Relaxed point defects in CuGa3TeS4 (P1)

Each is one defect in a periodic cell, named by the atoms that it adds and removes. Nearby atoms may have rearranged, and its site needn't be the most stable one. Unless it was free, the lattice is the bulk crystal's, which may come from another functional.

Ga in place of one Cu atom (Cu5Ga19S24Te6, charge +1, atomic moments summing to 0.7 μB), loosely relaxed in r2SCAN:
54
Lattice="2.3291 -3.683 -9.2459 -7.9196 4.6479 -4.6206 1.7246 12.972 -0.0124" pbc="T T T"
Ga -5.742 4.418 -11.796
S -4.71 6.419 -11.8
Ga -4.81 10.876 -11.763
S -3.83 12.899 -11.804
Ga -2.571 5.994 -11.184
Ga -1.672 12.565 -11.156
S -1.499 8.005 -10.963
S -2.225 1.494 -10.895
Ga 0.821 7.647 -10.274
Cu -0.067 1.138 -10.162
Cu -4.947 14.104 -10.19
S -5.702 3.217 -9.879
S 0.953 3.197 -9.884
S -4.788 9.66 -9.865
S 1.837 9.837 -9.902
Te -2.601 4.61 -8.977
Te -1.727 11.109 -8.981
Ga -6.724 4.42 -8.261
Ga -0.108 4.368 -8.267
Ga -5.848 10.878 -8.278
Ga 0.743 10.968 -8.224
S -0.012 0.121 -8.06
S -5.778 6.581 -8.078
S -4.891 13.044 -8.109
S 0.869 6.517 -7.956
S -3.426 1.785 -7.168
Ga -3.586 6.27 -7.184
S -2.545 8.275 -7.185
Ga -2.707 12.745 -7.186
Ga -1.272 1.43 -6.524
Ga -0.414 7.938 -6.482
S -0.084 3.322 -6.259
S -5.848 9.821 -6.271
S 0.802 9.82 -6.268
S -5.014 16.291 -6.279
Cu -4.561 2.993 -5.565
Cu 2.087 2.971 -5.561
Cu -3.684 9.463 -5.57
S -3.543 5.054 -5.276
S -2.669 11.531 -5.274
Te -0.439 6.405 -4.386
Te -6.235 12.937 -4.386
Te 0.413 12.953 -4.355
Te -7.081 6.46 -4.349
Ga -4.58 6.241 -3.657
Ga -3.732 12.787 -3.739
S -3.619 8.409 -3.478
S -2.77 14.927 -3.477
S -0.339 9.994 -2.732
Ga -2.284 1.694 -2.634
Ga -1.446 8 -2.593
S -1.24 3.672 -2.545
Ga 1.818 9.701 -1.955
Ga 0.912 3.257 -1.904

One Cu vacancy (Cu11Ga36S48Te12, charge -1), relaxed in r2SCAN:
107
Lattice="9.8225 2.8007 -9.2578 1.4668 -10.169 -9.2397 -10.0706 2.8076 -9.2406" pbc="T T T"
Cu 0.127 -4.375 -24.041
S 1.107 -2.302 -23.763
Ga 0.096 -1.101 -22.129
S 0.176 -5.403 -21.934
Ga -4.253 -5.738 -21.057
Ga 2.361 -5.749 -21.056
S -3.224 -3.732 -21.012
S 3.401 -3.748 -21.031
Ga -1.061 -4.09 -20.375
Ga 5.564 -4.09 -20.406
Ga -0.201 2.395 -20.384
S 0.108 -2.171 -20.125
Cu -4.354 -2.533 -19.403
Cu 2.277 -2.539 -19.422
S 2.406 -6.957 -19.143
S 9.03 -6.957 -19.145
S -4.244 -6.941 -19.137
S -3.379 -0.456 -19.148
S 3.258 -0.463 -19.144
Te -1.126 -5.55 -18.22
Te 5.519 -5.548 -18.231
Te -0.277 0.967 -18.204
Ga 1.372 -5.753 -17.525
Ga 8.014 -5.758 -17.513
Ga -5.24 -5.725 -17.504
Ga 2.226 0.734 -17.519
S -4.306 -3.579 -17.307
S 2.334 -3.601 -17.328
Ga -2.086 -3.86 -16.423
Ga 4.513 -3.911 -16.436
S -1.064 -1.894 -16.413
S 5.552 -1.91 -16.41
Ga -1.267 2.61 -16.38
S -0.213 4.612 -16.426
Ga 1.045 -2.257 -15.806
Ga 7.715 -2.256 -15.784
Ga -5.537 -2.192 -15.77
Ga 1.938 4.241 -15.782
S -5.234 -6.822 -15.508
S 1.397 -6.831 -15.518
S 8.025 -6.831 -15.511
S -4.327 -0.351 -15.529
S 2.263 -0.361 -15.531
Cu -3.07 -7.174 -14.779
Cu 3.561 -7.179 -14.792
Cu 4.425 -0.697 -14.808
S -2.095 -5.099 -14.517
S 4.557 -5.112 -14.52
S -1.248 1.393 -14.526
S 5.409 1.377 -14.523
Te -5.588 -3.685 -13.608
Te 1.033 -3.696 -13.608
Te 7.666 -3.693 -13.602
Te -4.73 2.782 -13.598
Te 1.869 2.771 -13.617
Ga -3.088 -3.875 -12.88
Ga 3.52 -3.908 -12.899
Ga -2.205 2.583 -12.917
Ga 4.372 2.582 -12.906
S -3.017 -8.233 -12.687
S 3.613 -8.224 -12.695
S -2.136 -1.757 -12.68
S -8.784 -1.737 -12.682
S 4.472 -1.742 -12.709
Ga -0.825 -8.545 -11.793
S 0.208 -6.545 -11.767
Ga -6.578 -2.062 -11.804
Ga 0.003 -2.074 -11.799
Ga 6.658 -2.054 -11.804
S -5.55 -0.06 -11.757
S 1.059 -0.071 -11.777
S 7.706 -0.057 -11.787
Ga -3.364 -0.431 -11.185
Ga 3.22 -0.414 -11.16
Ga 2.375 -6.89 -11.144
S -3.089 -4.986 -10.885
S 3.554 -4.984 -10.894
S -8.845 1.511 -10.892
S -2.231 1.508 -10.899
S 4.403 1.498 -10.908
Cu -0.925 -5.34 -10.162
Cu -6.682 1.146 -10.16
Cu -0.065 1.147 -10.178
Cu 6.569 1.144 -10.183
S 0.086 -3.282 -9.878
Te 2.324 -8.343 -8.973
Te -3.445 -1.855 -8.982
Te 3.189 -1.854 -8.989
Ga -0.953 -2.072 -8.273
Ga 5.682 -2.088 -8.24
S -0.863 -6.396 -8.067
S -6.636 0.096 -8.062
S -0.006 0.096 -8.079
S 6.618 0.101 -8.09
Ga 1.334 -6.701 -7.174
S 2.351 -4.7 -7.153
Ga -4.438 -0.223 -7.181
Ga 2.192 -0.222 -7.198
S 3.225 1.78 -7.152
S -3.412 1.785 -7.142
Ga -1.246 1.428 -6.533
Ga 5.393 1.413 -6.534
S -0.936 -3.144 -6.265
Cu 1.229 -3.501 -5.54
S 2.219 -1.427 -5.281
Te -1.294 -0.015 -4.353
Ga 1.209 -0.22 -3.654
